Relaxed crystal structures

NpIr3 (Pm-3m), relaxed in r2SCAN:
{"group": "Pm-3m", "cell": {"a": 4.043}, "sites": [["Np", "1a", 0, 0, 0], ["Ir", "3c", 0, 0.5, 0.5]]}

Np2Ir3Al (P63/mmc), relaxed in r2SCAN:
{"group": "P6_3/mmc", "cell": {"a": 5.565, "c": 7.989}, "sites": [["Np", "4f", "1/3", "2/3", 0.0654], ["Ir", "6h", 0.8315, 0.663, 0.25], ["Al", "2a", 0, 0, 0]]}

Np2MgIr3 (P63/mmc), relaxed in r2SCAN:
{"group": "P6_3/mmc", "cell": {"a": 5.572, "c": 8.168}, "sites": [["Np", "4f", "1/3", "2/3", 0.0664], ["Ir", "6h", 0.8297, 0.6594, 0.25], ["Mg", "2a", 0, 0, 0]]}

Np12Ir7 (R-3), relaxed in r2SCAN:
{"group": "R-3", "cell": {"a": 13.613, "c": 8.515}, "sites": [["Np", "18f", 0.0302, 0.1644, 0.6954], ["Np", "18f", 0.036, 0.2536, 0.0752], ["Ir", "3a", 0, 0, 0], ["Ir", "18f", 0.0657, 0.2648, 0.4069]]}

Np2Ir3In (P63/mmc), relaxed in r2SCAN:
{"group": "P6_3/mmc", "cell": {"a": 5.626, "c": 8.418}, "sites": [["Np", "4f", "1/3", "2/3", 0.0673], ["Ir", "6h", 0.8254, 0.6508, 0.25], ["In", "2a", 0, 0, 0]]}

Np2ScIr3 (P63/mmc), relaxed in r2SCAN:
{"group": "P6_3/mmc", "cell": {"a": 5.688, "c": 8.187}, "sites": [["Np", "4f", "1/3", "2/3", 0.0639], ["Ir", "6h", 0.8277, 0.6554, 0.25], ["Sc", "2a", 0, 0, 0]]}

Np2Ir3Pb (P63/mmc), relaxed in r2SCAN:
{"group": "P6_3/mmc", "cell": {"a": 5.68, "c": 8.529}, "sites": [["Np", "4f", "1/3", "2/3", 0.0683], ["Ir", "6h", 0.8227, 0.6454, 0.25], ["Pb", "2a", 0, 0, 0]]}

Np2Ir3Sn (P63/mmc), relaxed in r2SCAN:
{"group": "P6_3/mmc", "cell": {"a": 5.638, "c": 8.381}, "sites": [["Np", "4f", "1/3", "2/3", 0.0671], ["Ir", "6h", 0.8256, 0.6512, 0.25], ["Sn", "2a", 0, 0, 0]]}

LaNpIr3In (P-3m1), relaxed in r2SCAN:
{"group": "P-3m1", "cell": {"a": 5.698, "c": 8.474}, "sites": [["Np", "2d", "1/3", "2/3", 0.0591], ["La", "2d", "1/3", "2/3", 0.4242], ["Ir", "6i", 0.8243, 0.1757, 0.2415], ["In", "1a", 0, 0, 0], ["In", "1b", 0, 0, 0.5]]}

YNpIr3In (P-3m1), relaxed in r2SCAN:
{"group": "P-3m1", "cell": {"a": 5.618, "c": 8.398}, "sites": [["Np", "2d", "1/3", "2/3", 0.0662], ["Y", "2d", "1/3", "2/3", 0.4339], ["Ir", "6i", 0.8248, 0.1752, 0.2481], ["In", "1a", 0, 0, 0], ["In", "1b", 0, 0, 0.5]]}

CaNpIr3In (P-3m1), relaxed in r2SCAN:
{"group": "P-3m1", "cell": {"a": 5.597, "c": 8.521}, "sites": [["Np", "2d", "1/3", "2/3", 0.0756], ["Ca", "2d", "1/3", "2/3", 0.4389], ["Ir", "6i", 0.8234, 0.1766, 0.2424], ["In", "1a", 0, 0, 0], ["In", "1b", 0, 0, 0.5]]}
